Relaxed surfaces of FeN (P63mc)

Miller indices refer to the conventional cell with roughly a = 3.1 Å, c = 5.1 Å. A slab's termination, or an adsorbate's site, needn't be the most stable one. Unless it was free, the lattice is the bulk crystal's, which may come from another functional.

A (10-10) slab (16 Fe and 16 N atoms), relaxed in r2SCAN with the first 16 atoms held:
32
Lattice="5.2052 0 0 0 6.2917 0 0 0 23.1483" pbc="T T F"
Fe 2.609 1.561 9.772
N 4.548 1.577 9.79
Fe 2.609 4.707 9.772
N 4.548 4.723 9.79
Fe 0.006 0.012 10.674
N 1.946 3.142 10.657
Fe 0.006 3.158 10.674
N 1.946 6.287 10.657
Fe 2.609 0.012 12.474
N 4.548 3.142 12.492
Fe 2.609 3.158 12.474
N 4.548 6.287 12.492
Fe 0.006 1.561 13.376
N 1.946 1.577 13.359
Fe 0.006 4.707 13.376
N 1.946 4.723 13.359
N 4.529 3.131 7.157
N 4.529 6.277 7.157
Fe 2.703 0.011 7.29
Fe 2.703 3.157 7.29
N 1.902 1.576 7.928
Fe 5.154 1.623 7.921
N 1.902 4.722 7.928
Fe 5.154 4.769 7.921
Fe 2.551 1.623 15.227
N 4.505 1.576 15.22
N 4.505 4.722 15.22
Fe 2.551 4.769 15.227
Fe 0.1 0.011 15.858
Fe 0.1 3.157 15.858
N 1.926 3.131 15.991
N 1.926 6.277 15.991

A (0001) slab (16 Fe and 16 N atoms), relaxed in r2SCAN with the first 16 atoms held:
32
Lattice="5.4039 0 0 0 6.2917 0 0 0 22.6107" pbc="T T F"
N 3.619 0.004 9.673
N 0.917 1.569 9.673
N 3.619 3.15 9.673
N 0.917 4.715 9.673
Fe 4.504 1.585 10.336
Fe 1.802 3.134 10.336
Fe 4.504 4.731 10.336
Fe 1.802 6.28 10.336
N 1.784 0.004 12.275
N 4.486 1.569 12.275
N 1.784 3.15 12.275
N 4.486 4.715 12.275
Fe 0.9 1.585 12.938
Fe 3.602 3.134 12.938
Fe 0.9 4.731 12.938
Fe 3.602 6.28 12.938
N 4.515 1.61 7.333
N 1.813 3.109 7.333
N 4.515 4.756 7.333
N 1.813 6.255 7.333
Fe 3.636 0.01 7.756
Fe 0.934 1.563 7.756
Fe 3.636 3.156 7.756
Fe 0.934 4.709 7.756
N 3.557 0.046 14.915
N 0.855 1.527 14.915
N 3.557 3.192 14.915
N 0.855 4.673 14.915
Fe 4.445 1.621 15.334
Fe 1.743 3.098 15.334
Fe 4.445 4.767 15.334
Fe 1.743 6.244 15.334

A (21-30) slab (24 Fe and 24 N atoms), relaxed in r2SCAN with the first 20 atoms held:
48
Lattice="5.2052 0 0 0 8.2938 0 0 0 25.7805" pbc="T T F"
Fe 2.609 0.518 10.509
N 4.548 0.542 10.512
Fe 0.006 5.253 11.193
N 1.946 5.254 11.169
Fe 2.609 3.49 11.518
N 4.548 3.489 11.542
Fe 0.006 8.225 12.203
N 1.946 8.201 12.2
Fe 2.609 6.426 12.558
N 4.548 6.45 12.561
Fe 0.006 2.867 13.243
N 1.946 2.868 13.219
Fe 2.609 1.104 13.568
N 4.548 1.103 13.592
N 1.946 5.815 14.25
Fe 0.006 5.839 14.252
Fe 2.609 4.039 14.608
N 4.548 4.063 14.611
Fe 0.006 0.48 15.293
N 1.946 0.481 15.269
N 1.98 1.687 7.107
Fe 0.159 1.632 7.367
N 4.585 8.248 7.473
Fe 2.737 0.075 7.64
N 1.883 4.604 8.166
Fe 0.108 4.623 8.332
Fe 2.548 2.859 8.373
N 4.486 2.921 8.444
N 1.896 7.608 9.142
Fe 5.159 7.619 9.076
Fe 2.563 5.844 9.415
N 4.495 5.872 9.498
N 1.923 2.289 10.151
Fe 5.196 2.315 10.157
Fe 2.6 7.019 15.604
N 4.547 7.009 15.631
N 1.932 3.415 16.292
Fe 5.189 3.49 16.362
Fe 2.641 1.662 16.665
N 4.569 1.68 16.663
N 1.931 6.359 17.321
Fe 5.179 6.431 17.398
Fe 2.728 4.663 17.461
N 4.557 4.635 17.617
Fe 0.084 0.818 18.177
N 1.904 1.118 18.347
Fe 2.498 7.759 18.426
N 4.243 7.644 18.573

A (11-20) slab (16 Fe and 16 N atoms), relaxed in r2SCAN with the first 16 atoms held:
32
Lattice="5.2052 0 0 0 5.4039 0 0 0 25.1591" pbc="T T F"
Fe 2.609 0.9 10.232
N 4.548 0.917 10.216
Fe 0.006 4.504 10.232
N 1.946 4.486 10.216
Fe 0.006 1.802 11.781
N 1.946 1.784 11.797
Fe 2.609 3.602 11.781
N 4.548 3.619 11.797
Fe 2.609 0.9 13.378
N 4.548 0.917 13.362
Fe 0.006 4.504 13.378
N 1.946 4.486 13.362
Fe 0.006 1.802 14.927
N 1.946 1.784 14.943
Fe 2.609 3.602 14.927
N 4.548 3.619 14.943
N 4.486 0.891 7.105
N 1.883 4.513 7.105
Fe 2.64 0.718 7.25
Fe 0.037 4.686 7.25
N 1.926 1.787 8.646
Fe 5.192 1.813 8.606
Fe 2.59 3.591 8.607
N 4.529 3.616 8.646
N 4.529 0.915 16.513
N 1.926 4.489 16.513
Fe 2.59 0.889 16.553
Fe 5.192 4.515 16.553
Fe 0.037 1.984 17.909
Fe 2.64 3.42 17.909
N 1.883 1.811 18.054
N 4.486 3.593 18.054
